Relaxed surfaces of Y3Ga5O12 (Ia-3d)

Miller indices refer to the conventional cell with roughly a = 12.3 Å. A slab's termination, or an adsorbate's site, needn't be the most stable one. Unless it was free, the lattice is the bulk crystal's, which may come from another functional.

A (211) slab (60 Ga, 144 O and 36 Y atoms), relaxed in r2SCAN with the first 106 atoms held:
240
Lattice="10.6366 0 0 0 17.3695 0 0 0 30.3425" pbc="T T F"
O 10.161 0.24 11.947
O 4.842 8.445 11.947
Y 7.977 1.086 11.986
Y 2.659 7.599 11.986
Ga 7.977 9.77 11.986
Ga 2.659 16.284 11.986
O 3.069 2.561 12.11
O 8.388 6.124 12.11
O 9.77 9.404 12.224
O 4.451 16.65 12.224
O 10.514 4.102 12.447
O 5.196 4.583 12.447
O 5.794 1.542 12.699
O 0.476 7.143 12.699
O 2.286 12.205 12.664
O 10.123 12.308 12.724
O 4.805 13.746 12.724
O 7.605 13.85 12.664
O 7.997 3.28 12.803
O 2.678 5.405 12.803
O 1.65 9.507 13.114
O 6.969 16.547 13.114
Ga 6.205 3.257 13.239
Ga 0.886 5.428 13.239
Y 6.205 11.942 13.239
Y 0.886 14.113 13.239
O 6.969 9.747 13.53
O 1.65 16.307 13.53
O 0.867 1.782 13.668
O 6.185 6.903 13.668
Ga 0 0 13.866
Ga 5.318 0 13.866
Ga 2.659 2.171 13.866
Ga 7.977 6.514 13.866
Ga 0 8.685 13.866
Ga 5.318 8.685 13.866
Ga 2.659 10.856 13.866
Ga 7.977 15.198 13.866
O 4.451 10.467 14.064
O 9.77 15.588 14.064
O 8.986 1.063 14.202
O 3.668 7.622 14.202
Y 9.75 3.257 14.493
Y 4.432 5.428 14.493
Ga 9.75 11.942 14.493
Ga 4.432 14.113 14.493
O 3.668 0.823 14.618
O 8.986 7.862 14.618
O 7.958 11.964 14.929
O 2.64 14.09 14.929
O 5.832 3.623 15.008
O 0.513 5.061 15.008
O 10.161 10.226 15.033
O 4.842 15.828 15.033
O 3.032 3.52 15.068
O 8.35 5.165 15.068
O 5.441 12.787 15.285
O 0.122 13.267 15.285
O 6.185 0.719 15.508
O 0.867 7.966 15.508
O 2.249 11.245 15.622
O 7.567 14.809 15.622
Ga 7.977 1.086 15.746
Ga 2.659 7.599 15.746
Y 7.977 9.77 15.746
Y 2.659 16.284 15.746
O 5.794 8.925 15.785
O 0.476 17.129 15.785
O 8.35 2.801 16.313
O 3.032 5.884 16.313
Y 4.432 2.171 16.373
O 0.513 2.801 16.433
Ga 1.773 4.342 16.373
Ga 7.091 4.342 16.373
O 5.832 5.884 16.433
Y 9.75 6.514 16.373
Y 4.432 10.856 16.373
Ga 1.773 13.027 16.373
Ga 7.091 13.027 16.373
Y 9.75 15.198 16.373
Ga 0.886 1.086 17
Ga 6.205 7.599 17
O 3.069 8.925 16.961
Y 0.886 9.77 17
Y 6.205 16.284 17
O 8.388 17.129 16.961
O 6.615 11.245 17.124
O 1.297 14.809 17.124
O 2.678 0.719 17.238
O 7.997 7.966 17.238
O 3.423 12.787 17.462
O 8.741 13.267 17.462
O 5.832 3.52 17.678
O 3.032 3.623 17.738
O 8.35 5.061 17.738
O 0.513 5.165 17.678
O 9.34 10.226 17.713
O 4.022 15.828 17.713
O 0.906 11.964 17.817
O 6.224 14.09 17.817
O 5.196 0.823 18.128
O 10.514 7.862 18.128
Y 9.75 3.257 18.253
Y 4.432 5.428 18.253
Ga 9.75 11.942 18.253
Ga 4.432 14.113 18.253
O 1.254 4.712 7.724
O 4.442 4.876 7.793
O 1.808 10.29 7.874
O 6.881 15.511 7.945
O 4.569 12.141 7.956
O 9.873 13.955 7.963
O 8.517 0.537 8.126
O 3.284 7.81 8.124
Y 2.912 3.407 8.204
O 7.935 3.354 8.215
Y 7.979 5.6 8.409
Ga 3.02 11.465 8.358
Ga 8.28 14.509 8.358
O 7.93 10.466 8.523
O 2.627 15.579 8.507
O 3.165 1.223 8.627
O 8.679 7.622 8.635
Ga 4.324 6.462 8.654
Ga 9.262 2.028 8.785
O 6.171 6.946 8.943
Ga 1.924 8.709 8.902
Ga 4.332 15.307 8.896
Ga 7.105 17.149 8.933
Ga 1.71 0.124 8.991
O 0.501 1.739 8.983
Ga 7.145 8.68 9.015
Ga 9.624 10.678 8.971
Ga 0.952 5.385 9.343
O 5.615 9.744 9.311
Y 0.892 14.158 9.321
O 0.309 16.297 9.321
Y 6.175 11.927 9.352
Ga 6.491 3.184 9.473
O 0.087 9.408 9.648
O 5.323 16.658 9.63
O 4.65 3.266 9.936
O 9.76 5.355 9.877
O 2.311 12.355 9.888
O 7.634 13.639 9.913
O 1.283 7.113 9.998
O 6.645 1.447 10.075
O 10.109 12.066 10.054
O 4.793 13.963 10.063
O 1.986 4.064 10.258
O 7.166 4.71 10.329
Y 4.375 1.145 10.627
O 9.228 2.56 10.646
O 4.02 6.129 10.579
O 2.681 9.465 10.557
O 7.978 16.488 10.576
Y 9.763 7.561 10.664
Ga 4.502 9.772 10.73
Ga 9.816 16.27 10.733
O 2.194 0.289 10.884
O 7.541 8.402 10.887
Y 0.839 2.22 11.2
Ga 3.602 4.34 11.299
Ga 8.863 4.353 11.339
Y 6.137 6.522 11.292
Y 0.913 10.863 11.303
O 4.815 11.527 11.276
Ga 8.866 13.003 11.287
Ga 3.535 13.051 11.28
O 10.154 14.512 11.271
Y 6.198 15.188 11.332
O 7.606 11.481 11.469
O 2.293 14.564 11.464
O 10.527 1.014 18.584
O 5.185 7.669 18.575
Ga 3.555 0.034 18.827
Ga 6.3 2.166 18.803
Ga 0.967 6.521 18.816
Ga 8.879 8.678 18.847
Ga 3.52 8.787 18.838
O 4.415 10.551 18.808
Ga 6.253 10.814 18.843
Ga 0.905 15.153 18.849
O 9.734 15.53 18.773
Ga 8.853 17.285 18.824
O 8.068 1.673 19.09
O 2.737 7.009 19.1
O 1.852 9.769 19.279
O 7.196 16.275 19.309
Ga 2.58 3.314 19.491
Ga 7.892 5.367 19.5
O 7.236 9.445 19.548
Y 2.498 11.976 19.488
Y 7.97 14.088 19.532
O 1.929 16.56 19.55
O 0.808 3.262 19.958
O 6.114 5.407 19.961
O 9.296 12.234 19.985
O 4.006 13.76 20.035
O 3.031 1.616 20.162
O 8.335 7.038 20.199
O 6.637 12.106 20.162
O 1.323 13.948 20.186
O 8.822 4.004 20.326
O 3.501 4.662 20.335
O 6.023 2.675 20.537
O 0.679 5.983 20.548
O 9.708 9.276 20.613
Y 0.792 1.054 20.667
Y 6.109 7.66 20.66
O 4.368 16.716 20.657
O 9.35 17.358 20.837
O 3.985 8.73 20.853
Ga 0.877 9.721 20.895
Ga 6.201 16.333 20.884
Ga 5.366 13.063 21.112
Y 2.716 15.328 21.18
Y 8.106 1.89 21.336
Y 2.771 6.803 21.339
O 1.185 11.508 21.256
O 6.408 14.549 21.342
Ga 10.4 4.099 21.43
Ga 5.075 4.622 21.443
Y 8.105 10.685 21.387
Ga 10.342 12.629 21.538
O 9.438 14.319 21.568
Ga 10.089 15.929 21.69
Y 4.69 1.556 21.765
Y 9.992 7.144 21.789
Ga 4.727 10.091 21.818
O 4.263 11.81 21.888
O 6.573 0.379 21.999
O 10.15 2.312 21.99
O 4.809 6.389 21.996
O 1.254 8.292 21.999
O 1.1 16.497 22.144
O 6.37 9.455 22.165
O 4.8 3.391 22.73
O 10.094 5.292 22.741
O 9.344 11.67 22.701

A (310) slab (60 Ga, 144 O and 36 Y atoms), relaxed in r2SCAN with the first 101 atoms held:
240
Lattice="12.2821 0 0 -6.1411 19.4197 0 0 0 28.2649" pbc="T T F"
O 7.37 0.536 11.901
O -1.842 9.173 11.902
Y 3.071 3.398 11.952
Ga 9.212 3.398 11.952
O 3.409 12.368 12.028
Y 0 17.963 11.952
Ga 6.141 17.963 11.952
O 5.463 2.98 12.136
O 2.392 17.566 12.177
O 0.678 3.623 12.35
O 7.983 10.46 12.331
Ga 3.071 0 12.438
Ga 9.212 0 12.438
O 2.732 5.765 12.418
Ga 0 9.71 12.438
Ga 6.141 9.71 12.438
O -0.339 11.671 12.376
O 0.339 7.748 12.499
O 4.3 8.959 12.544
O -2.732 13.655 12.457
O -0.678 15.797 12.525
O 9.89 1.854 12.699
O 6.819 16.439 12.74
O 8.873 7.052 12.847
Y 0 1.456 12.923
Ga 6.141 1.456 12.923
Y -3.071 16.021 12.923
Ga 3.071 16.021 12.923
O 1.842 10.246 12.973
O 4.912 18.884 12.974
O 4.912 0.107 13.188
O 5.802 14.003 13.154
O 2.392 1.64 13.341
Ga -1.535 12.623 13.409
Y 1.535 12.623 13.409
Ga 4.606 12.623 13.409
Y 7.676 12.623 13.409
O 8.533 4.186 13.476
O -1.229 5.719 13.629
O 5.802 11.242 13.663
O 4.912 6.362 13.843
O 1.842 14.999 13.844
Ga 0 4.369 13.894
Y 6.141 4.369 13.894
Ga 3.071 9.224 13.894
Y 9.212 9.224 13.894
O -3.409 18.194 13.97
O 3.749 3.972 14.118
O 6.819 8.806 14.077
O -0.678 9.449 14.292
O 4.3 16.286 14.273
O 0.339 17.497 14.318
O 8.873 0.061 14.399
Ga 3.071 5.826 14.38
Ga 9.212 5.826 14.38
O -2.732 11.591 14.36
O -0.339 13.574 14.441
Ga 0 15.536 14.38
Ga 6.141 15.536 14.38
O 6.819 2.203 14.467
O -4.3 14.785 14.486
O 2.392 7.68 14.641
O -0.678 2.846 14.682
O 3.409 12.878 14.789
Ga 3.071 2.427 14.865
Y 9.212 2.427 14.865
O 1.229 5.29 14.916
Y 0 7.282 14.865
Ga 6.141 7.282 14.865
O -1.842 16.072 14.915
O 0.339 0.409 15.096
O 7.37 5.933 15.13
O 9.89 7.466 15.283
O 3.749 10.012 15.418
Ga -4.606 18.449 15.351
Y -1.535 18.449 15.351
Ga 1.535 18.449 15.351
Y 4.606 18.449 15.351
O 1.229 11.545 15.571
O 6.48 17.068 15.605
O 4.3 1.406 15.786
Ga 0 10.195 15.836
Y 6.141 10.195 15.836
O 7.37 12.188 15.785
Ga -3.071 15.05 15.836
Y 3.071 15.05 15.836
O 9.55 4.6 15.912
O 5.463 14.632 16.019
O 8.533 9.798 16.06
O 1.842 2.693 16.215
O 0.678 15.275 16.234
Ga 0 1.942 16.322
Ga 6.141 1.942 16.322
O 5.802 3.903 16.26
O 3.409 5.887 16.341
Ga -3.071 11.652 16.322
Ga 3.071 11.652 16.322
O 2.732 17.417 16.302
O 10.441 1.191 16.428
O 5.463 8.029 16.409
O 0.339 19.4 16.383
O 9.971 6.059 7.682
O 7.427 7.723 7.919
Ga 3.258 11.425 7.942
O 2.376 5.474 8.134
O 1.317 8.03 8.094
Y -0.075 6.007 8.224
Y -2.993 11.009 8.235
Ga 6.302 6.33 8.251
O -0.802 10.67 8.32
O 12.004 0.283 8.428
O 3.288 2.101 8.358
O 7.084 11.345 8.497
O 9.309 2.032 8.616
O 4.802 7.312 8.58
O -0.714 4.067 8.725
Ga 2.899 7.178 8.657
Ga 9.231 7.45 8.65
O 6.934 4.806 8.765
O 4.002 9.969 8.787
Ga 3.068 3.89 8.907
Y 9.332 4.234 8.944
O -3.416 18.595 8.891
Ga 0.079 9.126 8.967
Y 6.153 9.27 9.076
Ga 10.697 1.068 9.344
O 5.826 2.396 9.324
O -1.202 7.832 9.257
Y 1.495 0.981 9.443
O 8.736 9.336 9.383
Ga 4.512 1.087 9.488
O 2.308 12.098 9.464
Y 7.552 1.184 9.746
O 4.887 13.472 9.779
O -0.369 19.174 9.845
Ga 6.213 12.175 9.914
O -1.218 14.054 10.006
Ga -3.184 17.316 10.018
O 1.742 3.323 10.067
Y -0.04 12.057 10.085
Y 3.125 17.157 10.141
O 4.261 4.636 10.229
O 8.87 6.476 10.187
O -2.531 11.81 10.168
O 0.995 16.457 10.211
Ga 6.086 3.897 10.405
O 0.35 5.87 10.444
O 3.329 19.304 10.355
Ga -0.056 3.768 10.5
O 2.819 7.745 10.479
O 0.742 9.942 10.538
O -3.73 15.584 10.496
O 5.343 17.072 10.52
O -0.459 1.858 10.65
O 7.949 3.243 10.648
Ga 3.104 13.481 10.582
Ga -2.987 13.754 10.608
O 5.558 10.68 10.827
Y 3.104 10.156 10.898
O 7.438 13.206 10.89
Ga 0.066 15.083 10.938
O 3.392 1.234 10.975
Ga -3.069 10.166 10.998
O 10.432 4.434 11.059
O 6.461 8.175 11.109
Y 6.015 15.065 11.053
O 1.228 13.643 11.213
O 3.628 15.191 11.319
Y -1.524 6.701 11.516
Ga 1.53 6.78 11.489
Ga 7.656 6.77 11.511
Y 4.591 6.744 11.608
O -2.368 17.713 11.595
O -4.879 19.224 11.627
O 6.409 5.445 11.689
O 0.68 8.66 16.533
O -2.409 13.49 16.538
O 7.94 2.408 16.736
O -3.426 18.728 16.67
O -1.231 11.175 16.805
Y 0.052 13.11 16.787
Ga 6.153 13.114 16.78
Ga 9.186 8.162 16.9
Y 3.045 8.1 16.976
O -0.597 6.154 17.243
O 4.967 11.786 17.187
Y 1.524 4.824 17.263
Y 7.657 4.764 17.277
O 2.475 13.38 17.272
O -0.204 3.465 17.434
Ga 10.675 4.564 17.399
Ga 4.567 4.792 17.386
O -3.663 15.807 17.465
O -1.235 17.383 17.459
O 7.973 7.06 17.694
Y 6.144 16.107 17.715
O 2.757 10.372 17.793
Ga 0.064 16.119 17.789
O 4.949 18.081 17.806
Y 3.235 1.605 17.881
Ga 9.248 1.745 17.868
O 0.841 1.113 18.037
O 5.485 1.714 18.124
Ga 6.164 7.582 18.111
Ga -0.023 7.834 18.148
O -1.768 8.611 18.051
O 3.283 3.804 18.227
O 1.622 6.902 18.243
O 6.604 9.54 18.237
O -3.514 11.745 18.233
O 3.731 15.791 18.154
Ga -3.054 17.676 18.172
Ga 2.961 17.714 18.168
O 5.868 5.717 18.286
O 9.427 3.597 18.446
O 6.78 13.955 18.441
O -0.809 14.614 18.43
Ga -5.89 18.984 18.489
O 8.67 0.134 18.613
Y -0.077 19.165 18.627
Y -2.982 13.842 18.697
O 1.216 17.227 18.684
O 4.444 8.181 18.78
O 0.44 11.987 18.85
O -4.884 17.545 18.924
Ga 2.865 14.281 18.956
O -2.297 19.103 19.104
Y -1.53 10.561 19.183
Y 4.512 10.253 19.265
Ga 7.739 10.516 19.296
Ga 1.59 10.557 19.277
O 0.292 9.273 19.386
Ga 5.75 13.046 19.663
Ga -0.037 13.522 19.854
O 4.13 13.494 20.002
O 6.347 11.467 20.149
O 1.446 14.483 20.059
O -1.718 12.898 20.198
O 9.053 9.911 20.309
O 2.858 10.611 20.543

A (310) slab (60 Ga, 144 O and 36 Y atoms), relaxed in r2SCAN with the first 101 atoms held:
240
Lattice="12.2821 0 0 -6.1411 19.4197 0 0 0 28.2649" pbc="T T F"
O 7.37 0.536 11.901
O -1.842 9.173 11.902
Y 3.071 3.398 11.952
Ga 9.212 3.398 11.952
O 3.409 12.368 12.028
Y 0 17.963 11.952
Ga 6.141 17.963 11.952
O 5.463 2.98 12.136
O 2.392 17.566 12.177
O 0.678 3.623 12.35
O 7.983 10.46 12.331
Ga 3.071 0 12.438
Ga 9.212 0 12.438
O 2.732 5.765 12.418
Ga 0 9.71 12.438
Ga 6.141 9.71 12.438
O -0.339 11.671 12.376
O 0.339 7.748 12.499
O 4.3 8.959 12.544
O -2.732 13.655 12.457
O -0.678 15.797 12.525
O 9.89 1.854 12.699
O 6.819 16.439 12.74
O 8.873 7.052 12.847
Y 0 1.456 12.923
Ga 6.141 1.456 12.923
Y -3.071 16.021 12.923
Ga 3.071 16.021 12.923
O 1.842 10.246 12.973
O 4.912 18.884 12.974
O 4.912 0.107 13.188
O 5.802 14.003 13.154
O 2.392 1.64 13.341
Ga -1.535 12.623 13.409
Y 1.535 12.623 13.409
Ga 4.606 12.623 13.409
Y 7.676 12.623 13.409
O 8.533 4.186 13.476
O -1.229 5.719 13.629
O 5.802 11.242 13.663
O 4.912 6.362 13.843
O 1.842 14.999 13.844
Ga 0 4.369 13.894
Y 6.141 4.369 13.894
Ga 3.071 9.224 13.894
Y 9.212 9.224 13.894
O -3.409 18.194 13.97
O 3.749 3.972 14.118
O 6.819 8.806 14.077
O -0.678 9.449 14.292
O 4.3 16.286 14.273
O 0.339 17.497 14.318
O 8.873 0.061 14.399
Ga 3.071 5.826 14.38
Ga 9.212 5.826 14.38
O -2.732 11.591 14.36
O -0.339 13.574 14.441
Ga 0 15.536 14.38
Ga 6.141 15.536 14.38
O 6.819 2.203 14.467
O -4.3 14.785 14.486
O 2.392 7.68 14.641
O -0.678 2.846 14.682
O 3.409 12.878 14.789
Ga 3.071 2.427 14.865
Y 9.212 2.427 14.865
O 1.229 5.29 14.916
Y 0 7.282 14.865
Ga 6.141 7.282 14.865
O -1.842 16.072 14.915
O 0.339 0.409 15.096
O 7.37 5.933 15.13
O 9.89 7.466 15.283
O 3.749 10.012 15.418
Ga -4.606 18.449 15.351
Y -1.535 18.449 15.351
Ga 1.535 18.449 15.351
Y 4.606 18.449 15.351
O 1.229 11.545 15.571
O 6.48 17.068 15.605
O 4.3 1.406 15.786
Ga 0 10.195 15.836
Y 6.141 10.195 15.836
O 7.37 12.188 15.785
Ga -3.071 15.05 15.836
Y 3.071 15.05 15.836
O 9.55 4.6 15.912
O 5.463 14.632 16.019
O 8.533 9.798 16.06
O 1.842 2.693 16.215
O 0.678 15.275 16.234
Ga 0 1.942 16.322
Ga 6.141 1.942 16.322
O 5.802 3.903 16.26
O 3.409 5.887 16.341
Ga -3.071 11.652 16.322
Ga 3.071 11.652 16.322
O 2.732 17.417 16.302
O 10.441 1.191 16.428
O 5.463 8.029 16.409
O 0.339 19.4 16.383
O 9.971 6.059 7.683
O 7.427 7.723 7.921
Ga 3.27 11.431 7.939
O 2.376 5.474 8.134
O 1.315 8.028 8.094
Y -0.076 6.008 8.224
Y -2.993 11.009 8.235
Ga 6.301 6.33 8.251
O -0.803 10.669 8.32
O 12.003 0.283 8.427
O 3.287 2.101 8.358
O 7.083 11.345 8.496
O 9.31 2.032 8.617
O 4.801 7.31 8.581
O -0.715 4.067 8.725
Ga 2.899 7.179 8.657
Ga 9.231 7.451 8.652
O 6.933 4.805 8.764
O 3.999 9.964 8.786
Ga 3.067 3.891 8.907
Y 9.332 4.237 8.945
O -3.415 18.597 8.892
Ga 0.078 9.125 8.967
Y 6.15 9.271 9.076
Ga 10.696 1.068 9.346
O 5.826 2.396 9.324
O -1.202 7.831 9.259
Y 1.496 0.983 9.445
O 8.737 9.336 9.383
Ga 4.511 1.088 9.486
O 2.31 12.094 9.468
Y 7.554 1.185 9.746
O 4.888 13.473 9.781
O -0.369 19.174 9.843
Ga 6.214 12.175 9.914
O -1.218 14.054 10.005
Ga -3.185 17.316 10.018
O 1.741 3.322 10.067
Y -0.038 12.056 10.084
Y 3.124 17.155 10.142
O 4.261 4.634 10.229
O 8.87 6.474 10.187
O -2.531 11.81 10.168
O 0.993 16.459 10.211
Ga 6.086 3.898 10.405
O 0.35 5.869 10.445
O 3.329 19.304 10.354
Ga -0.056 3.77 10.5
O 2.818 7.745 10.479
O 0.741 9.941 10.538
O -3.73 15.585 10.496
O 5.343 17.073 10.52
O -0.458 1.857 10.649
O 7.949 3.243 10.648
Ga 3.103 13.48 10.582
Ga -2.986 13.753 10.608
O 5.559 10.681 10.827
Y 3.104 10.158 10.895
O 7.439 13.208 10.89
Ga 0.065 15.083 10.938
O 3.392 1.234 10.974
Ga -3.069 10.166 10.999
O 10.432 4.433 11.059
O 6.461 8.175 11.109
Y 6.015 15.064 11.053
O 1.228 13.644 11.212
O 3.627 15.191 11.318
Y -1.525 6.702 11.516
Ga 1.53 6.78 11.49
Ga 7.655 6.771 11.511
Y 4.591 6.746 11.609
O -2.368 17.714 11.594
O -4.879 19.224 11.626
O 6.408 5.445 11.688
O 0.679 8.659 16.532
O -2.408 13.491 16.538
O 7.939 2.408 16.737
O -3.426 18.73 16.67
O -1.231 11.176 16.803
Y 0.051 13.11 16.788
Ga 6.155 13.114 16.784
Ga 9.186 8.163 16.902
Y 3.044 8.096 16.981
O -0.603 6.155 17.243
O 4.964 11.788 17.193
Y 1.521 4.829 17.265
Y 7.657 4.767 17.276
O 2.486 13.381 17.283
O -0.204 3.464 17.434
Ga 10.675 4.565 17.398
Ga 4.566 4.792 17.386
O -3.661 15.809 17.466
O -1.233 17.384 17.458
O 7.972 7.06 17.695
Y 6.138 16.104 17.72
O 2.758 10.366 17.788
Ga 0.064 16.119 17.788
O 4.95 18.084 17.805
Y 3.23 1.603 17.88
Ga 9.249 1.744 17.868
O 0.842 1.114 18.038
O 5.483 1.712 18.124
Ga 6.161 7.581 18.112
O -1.767 8.613 18.052
O 3.724 15.802 18.14
O 3.282 3.802 18.224
O 1.62 6.9 18.241
Ga -0.02 7.837 18.15
O 6.61 9.546 18.227
O -3.509 11.747 18.232
Ga -3.055 17.672 18.169
Ga 2.961 17.713 18.166
O 5.869 5.713 18.285
O 9.428 3.595 18.446
O 6.784 13.949 18.438
O -0.81 14.616 18.43
Ga -5.888 18.983 18.488
O 8.667 0.134 18.612
Y -0.073 19.16 18.627
Y -2.983 13.843 18.698
O 1.214 17.227 18.685
O 4.446 8.171 18.782
O 0.437 11.99 18.844
O -4.884 17.544 18.923
Ga 2.874 14.294 18.965
O -2.297 19.101 19.102
Y -1.527 10.563 19.183
Y 4.523 10.24 19.252
Ga 7.738 10.523 19.29
Ga 1.594 10.565 19.274
O 0.297 9.28 19.388
Ga 5.747 13.055 19.674
Ga -0.036 13.523 19.852
O 4.178 13.633 20.05
O 6.339 11.47 20.141
O 1.447 14.482 20.059
O -1.717 12.898 20.199
O 9.05 9.918 20.31
O 2.878 10.67 20.52

A (310) slab (60 Ga, 144 O and 36 Y atoms), relaxed in r2SCAN with the first 86 atoms held:
240
Lattice="12.2821 0 0 -6.1411 19.4197 0 0 0 26.9518" pbc="T T F"
O 2.392 1.64 11.467
Ga -1.535 12.623 11.534
Y 1.535 12.623 11.534
Ga 4.606 12.623 11.534
Y 7.676 12.623 11.534
O 8.533 4.186 11.601
O -1.229 5.719 11.754
O 5.802 11.242 11.789
Ga 0 4.369 12.019
Y 6.141 4.369 12.019
O 4.912 6.362 11.969
Ga 3.071 9.224 12.019
Y 9.212 9.224 12.019
O 1.842 14.999 11.969
O -3.409 18.194 12.095
O 3.749 3.972 12.244
O 6.819 8.806 12.203
O -0.678 9.449 12.417
O 4.3 16.286 12.398
O 0.339 17.497 12.444
O 8.873 0.061 12.524
Ga 3.071 5.826 12.505
Ga 9.212 5.826 12.505
O -2.732 11.591 12.485
Ga 0 15.536 12.505
Ga 6.141 15.536 12.505
O 6.819 2.203 12.593
O -0.339 13.574 12.566
O -4.3 14.785 12.612
O -0.678 2.846 12.807
O 2.392 7.68 12.766
O 3.409 12.878 12.914
Ga 3.071 2.427 12.99
Y 9.212 2.427 12.99
O 1.229 5.29 13.041
Y 0 7.282 12.99
Ga 6.141 7.282 12.99
O -1.842 16.072 13.041
O 0.339 0.409 13.221
O 7.37 5.933 13.255
O 9.89 7.466 13.409
O 3.749 10.012 13.543
Ga -4.606 18.449 13.476
Y -1.535 18.449 13.476
Ga 1.535 18.449 13.476
Y 4.606 18.449 13.476
O 1.229 11.545 13.696
O 6.48 17.068 13.731
O 4.3 1.406 13.911
O 7.37 12.188 13.911
O 9.55 4.6 14.037
Ga 0 10.195 13.961
Y 6.141 10.195 13.961
Ga -3.071 15.05 13.961
Y 3.071 15.05 13.961
O 5.463 14.632 14.145
O 8.533 9.798 14.186
O 1.842 2.693 14.34
Ga 0 1.942 14.447
Ga 6.141 1.942 14.447
O 5.802 3.903 14.386
Ga -3.071 11.652 14.447
Ga 3.071 11.652 14.447
O 0.678 15.275 14.359
O 2.732 17.417 14.427
O 3.409 5.887 14.466
O 5.463 8.029 14.535
O 0.339 19.4 14.508
O 10.441 1.191 14.554
O 0.678 8.672 14.749
O -2.392 13.506 14.708
Y 3.071 8.253 14.932
Ga 9.212 8.253 14.932
Y 0 13.108 14.932
Ga 6.141 13.108 14.932
O -3.409 18.704 14.856
O 7.983 2.478 14.983
O -1.229 11.116 14.983
O -0.339 6.235 15.163
O 4.912 11.759 15.197
Ga -1.535 4.855 15.418
Y 1.535 4.855 15.418
Ga 4.606 4.855 15.418
Y 7.676 4.855 15.418
O 2.392 13.292 15.351
O -3.749 15.838 15.485
O -0.306 19.4 7.732
O 2.326 11.943 7.751
Ga 4.04 0.014 7.887
O 4.891 13.531 7.941
Y 7.585 1.08 8.045
O -1.285 13.855 8.146
O 1.308 3.02 8.155
O -2.373 11.318 8.166
Y 0.121 11.892 8.26
Ga 5.992 12.16 8.328
Y 3.028 17.092 8.291
Ga -3.727 17.764 8.347
O 9.011 7.963 8.424
O 0.842 16.469 8.41
O 3.048 19.228 8.41
O 4.491 4.681 8.54
O 0.091 2.177 8.619
O 7.76 3.201 8.607
O 0.293 5.924 8.593
O 5.257 17.097 8.571
O 2.875 7.86 8.658
Ga -2.862 13.029 8.7
O 7.509 13.115 8.743
Ga 3.073 13.362 8.71
O 0.703 9.933 8.779
O 5.351 10.636 8.845
O -4.128 16.035 8.752
Ga -0.087 4.127 8.873
Ga 6.156 4.097 8.93
Ga -3.053 9.787 8.972
Y 2.939 10.087 9.012
Ga -0.052 14.972 9.036
O 10.382 4.577 9.125
Y 6.099 15.116 9.105
O 3.598 1.253 9.154
O 6.305 8.188 9.39
O 1.198 13.649 9.37
O 3.578 15.162 9.428
Ga 1.595 6.867 9.502
Ga 7.748 7.154 9.563
Y 4.579 6.836 9.667
Y -1.498 6.893 9.657
O -2.235 17.884 9.657
O -4.754 18.941 9.664
Y 3.063 3.414 9.827
O 6.739 5.587 9.838
Ga 9.135 3.539 9.944
Ga 6.039 17.911 10.02
O 7.327 0.506 10.133
O -1.751 9.187 10.141
Y 0.033 17.855 10.076
O 3.405 12.309 10.22
O 5.51 2.984 10.319
O 7.984 10.412 10.281
O 2.472 17.576 10.378
Ga 9.228 0.047 10.543
O 0.741 3.673 10.546
O 2.719 5.749 10.511
Ga 6.098 9.713 10.494
O -0.353 11.705 10.503
O -2.802 13.588 10.519
Ga 3.138 0.067 10.638
O 9.827 1.917 10.622
O 0.39 7.72 10.648
Ga 0.057 9.681 10.567
O -0.732 15.741 10.619
O 4.274 9.025 10.681
Y 0.107 1.49 10.92
Y -3.108 16.1 10.935
O 6.724 16.433 10.929
O 8.91 7.063 10.997
Ga 3.078 15.961 11.036
O 4.932 18.998 11.003
Ga 6.08 1.435 11.126
O 1.845 10.279 11.135
O 5.825 13.973 11.169
O 4.932 0.076 11.431
O -0.332 3.469 15.715
Y 3.035 1.384 15.849
O 8.003 7.187 15.818
Y 6.141 16.067 15.761
O -1.255 17.451 15.824
O 4.947 18.078 15.794
Ga 9.244 1.554 15.933
Ga 0.048 16.129 15.899
O 2.795 10.42 16.013
O 0.689 1.041 16.114
O -1.871 8.488 16.267
O 6.558 9.724 16.295
O 3.803 15.652 16.302
Ga 3.072 17.499 16.329
O 5.433 1.65 16.383
O 3.362 3.841 16.356
O 5.821 5.752 16.428
Ga 6.202 7.751 16.385
O -3.438 11.734 16.449
Ga -0.047 7.81 16.45
O 6.708 13.925 16.469
Ga -3.06 17.361 16.531
O 1.812 7.134 16.638
O 2.539 19.338 16.553
O -0.49 14.53 16.682
O 9.561 5.141 16.752
O 4.385 8.196 16.802
O 1.243 17.118 16.809
Ga 6.135 18.938 16.959
Y 0.207 19.09 16.986
Ga 2.75 13.216 17.137
Y -3.016 13.991 17.117
Y -1.627 10.611 17.342
O -5.206 17.385 17.328
Y 4.706 10.458 17.356
O -3.051 19.101 17.375
O 9.889 2.279 17.511
O 0.168 9.432 17.494
Ga 1.728 10.254 17.534
Ga 7.72 10.604 17.467
O 1.233 12.101 17.546
O 7.346 3.726 17.618
Y -0.033 2.455 17.814
O 1.229 4.508 17.899
O 4.257 12.637 17.877
Y 9.035 7.349 17.953
Ga 3.105 7.521 17.97
O -2.964 16.119 18.006
Ga 6.126 2.31 18.136
O -0.821 6.972 18.124
Ga 0.221 13.588 18.132
Ga 3.206 4.128 18.237
O 6.811 7.512 18.179
Ga 6.055 13.352 18.188
Ga 3.619 15.646 18.224
Ga 9.175 4.055 18.252
O 9 9.608 18.315
O -1.384 12.736 18.312
O 2.007 14.502 18.316
O 2.376 2.233 18.381
O 6.436 11.509 18.388
O 3.449 17.466 18.371
O 11.665 0.388 18.472
O 7.491 1.063 18.534
Ga -0.241 5.389 18.529
Y 9.422 0.23 18.628
O 2.927 9.34 18.602
Ga 3.484 0.848 18.709
Y 6.219 5.487 18.662
O 3.698 5.937 18.708
O 4.916 3.577 18.836
O 7.762 14.026 18.821
O 5.322 15.121 18.755
O 5.177 0.652 19.011
O -1.262 3.988 19.017
Y -4.818 16.054 19.039
O 8.445 5.517 19.184
